Relaxed structures: P213 RuSi(110) on F-43m BAs(110)

1 cell of RuSi(110) on 2 of BAs(110), with [001] along [001]; the film is strained by +1.7% and +1.7% in the plane and −1.2% along its normal. The learned potential PET-MAD placed the film on the substrate, for up to three pairs of terminations. DFT then relaxed up to 6 Å on each side of the interface, with the rest of the substrate held and the rest of the film rigid, and the same atoms of each slab alone.

The interface (28 As, 28 B, 28 Ru and 28 Si atoms), relaxed in r2SCAN+rVV10:
112
Lattice="0 4.7805 0 -6.7606 0 0 0 0 60.48" pbc="T T F"
As -3.384 1.116 7.429
As -0.004 1.116 7.429
B -5.073 2.119 7.956
B -1.693 2.119 7.956
As -5.071 3.611 9.271
As -1.69 3.611 9.271
B -3.381 4.776 9.255
B -0.001 4.776 9.255
As -6.758 1.188 10.957
As -3.378 1.188 10.957
B -5.068 2.383 10.973
B -1.688 2.383 10.973
B -3.38 0 12.649
B 0 0 12.649
As -5.07 3.585 12.649
As -1.69 3.585 12.649
As -3.38 1.195 14.339
As 0 1.195 14.339
B -5.07 2.39 14.339
B -1.69 2.39 14.339
B -3.38 0 16.029
B 0 0 16.029
As -5.07 3.585 16.029
As -1.69 3.585 16.029
As -3.38 1.195 17.719
As 0 1.195 17.719
B -5.07 2.39 17.719
B -1.69 2.39 17.719
B -3.38 0 19.409
B 0 0 19.409
As -5.07 3.585 19.409
As -1.69 3.585 19.409
As -3.38 1.195 21.099
As 0 1.195 21.099
B -5.07 2.39 21.099
B -1.69 2.39 21.099
B -3.38 0 22.79
B 0 0 22.79
As -5.07 3.585 22.79
As -1.69 3.585 22.79
As -3.38 1.195 24.48
As 0 1.195 24.48
B -5.07 2.39 24.48
B -1.69 2.39 24.48
As -1.691 3.593 26.142
B -3.392 4.772 26.149
B -6.76 0.008 26.195
As -5.08 3.589 26.18
As -3.41 1.212 27.806
B -1.699 2.357 27.795
As -6.75 1.214 27.908
B -5.088 2.407 27.884
As -1.677 3.717 29.296
B -3.456 4.771 29.475
B -0.034 0.05 29.644
As -5.147 3.572 29.623
Si -3.481 1.373 30.916
Ru -2.669 3.553 31.433
Si -0.74 2.243 31.536
Ru -0.186 0.058 32.018
Ru -5.215 2.508 32.009
Si -4.691 4.677 32.888
Ru -2.665 1.23 33.058
Si -1.768 3.851 33.613
Si -0.153 1.401 34.02
Si -4.143 2.259 34.639
Ru -6.109 3.64 34.592
Ru -3.553 0.019 35.43
Ru -1.845 2.412 35.489
Ru -6.066 1.238 36.248
Si -1.26 4.635 36.257
Si -5.234 3.813 36.837
Si -3.571 1.426 37.321
Si -0.77 2.234 37.897
Ru -2.723 3.628 37.906
Ru -0.162 0.019 38.696
Ru -5.252 2.41 38.748
Ru -2.686 1.238 39.531
Si -4.641 4.635 39.54
Si -1.853 3.813 40.12
Si -0.191 1.426 40.604
Si -4.15 2.234 41.18
Ru -6.104 3.628 41.189
Ru -3.542 0.019 41.979
Ru -1.872 2.41 42.031
Ru -6.066 1.238 42.814
Si -1.26 4.635 42.823
Si -5.234 3.813 43.403
Si -3.571 1.426 43.887
Si -0.77 2.234 44.464
Ru -2.723 3.628 44.472
Ru -0.162 0.019 45.262
Ru -5.252 2.41 45.314
Ru -2.686 1.238 46.097
Si -4.641 4.635 46.106
Si -1.853 3.813 46.686
Si -0.191 1.426 47.17
Si -4.15 2.234 47.747
Ru -6.104 3.628 47.755
Ru -3.546 0.006 48.515
Ru -1.86 2.399 48.58
Ru -6.069 1.255 49.381
Si -1.216 4.604 49.392
Si -5.277 3.775 49.974
Si -3.468 1.401 50.412
Ru -2.778 3.629 50.948
Si -0.694 2.203 51.231
Ru -0.142 4.657 51.743
Ru -5.123 2.317 51.86
Si -4.573 4.693 52.409
Ru -2.546 1.284 52.587
Si -1.915 3.709 53.115

The strained slab of P213 RuSi(110) alone (28 Ru and 28 Si atoms), relaxed in r2SCAN+rVV10:
56
Lattice="0 4.7805 0 -6.7606 0 0 0 0 35.84" pbc="T T F"
Si -3.579 1.331 6.794
Ru -2.874 3.67 7.335
Si -0.871 2.323 7.424
Ru -0.326 4.755 8.074
Ru -5.341 2.306 8.181
Si -4.762 4.628 8.676
Ru -2.733 1.256 8.983
Si -1.986 3.808 9.491
Si -0.233 1.436 9.931
Si -4.251 2.238 10.541
Ru -6.157 3.664 10.539
Ru -3.613 0.035 11.366
Ru -1.925 2.437 11.411
Ru -6.13 1.266 12.17
Si -1.324 4.663 12.179
Si -5.297 3.841 12.759
Si -3.635 1.454 13.243
Si -0.834 2.262 13.819
Ru -2.787 3.656 13.828
Ru -0.225 0.047 14.618
Ru -5.316 2.438 14.67
Ru -2.75 1.266 15.453
Si -4.704 4.663 15.462
Si -1.917 3.841 16.042
Si -0.254 1.454 16.526
Si -4.214 2.262 17.102
Ru -6.167 3.656 17.111
Ru -3.606 0.047 17.901
Ru -1.936 2.438 17.953
Ru -6.13 1.266 18.736
Si -1.324 4.663 18.745
Si -5.297 3.841 19.325
Si -3.635 1.454 19.809
Si -0.834 2.262 20.386
Ru -2.787 3.656 20.394
Ru -0.225 0.047 21.184
Ru -5.316 2.438 21.236
Ru -2.75 1.266 22.019
Si -4.704 4.663 22.028
Si -1.917 3.841 22.608
Si -0.254 1.454 23.092
Si -4.214 2.262 23.669
Ru -6.167 3.656 23.677
Ru -3.61 0.035 24.437
Ru -1.924 2.428 24.502
Ru -6.132 1.283 25.302
Si -1.28 4.632 25.314
Si -5.341 3.803 25.896
Si -3.531 1.429 26.334
Ru -2.842 3.657 26.87
Si -0.758 2.231 27.153
Ru -0.206 4.685 27.665
Ru -5.187 2.345 27.782
Si -4.637 4.721 28.331
Ru -2.609 1.312 28.509
Si -1.979 3.737 29.037
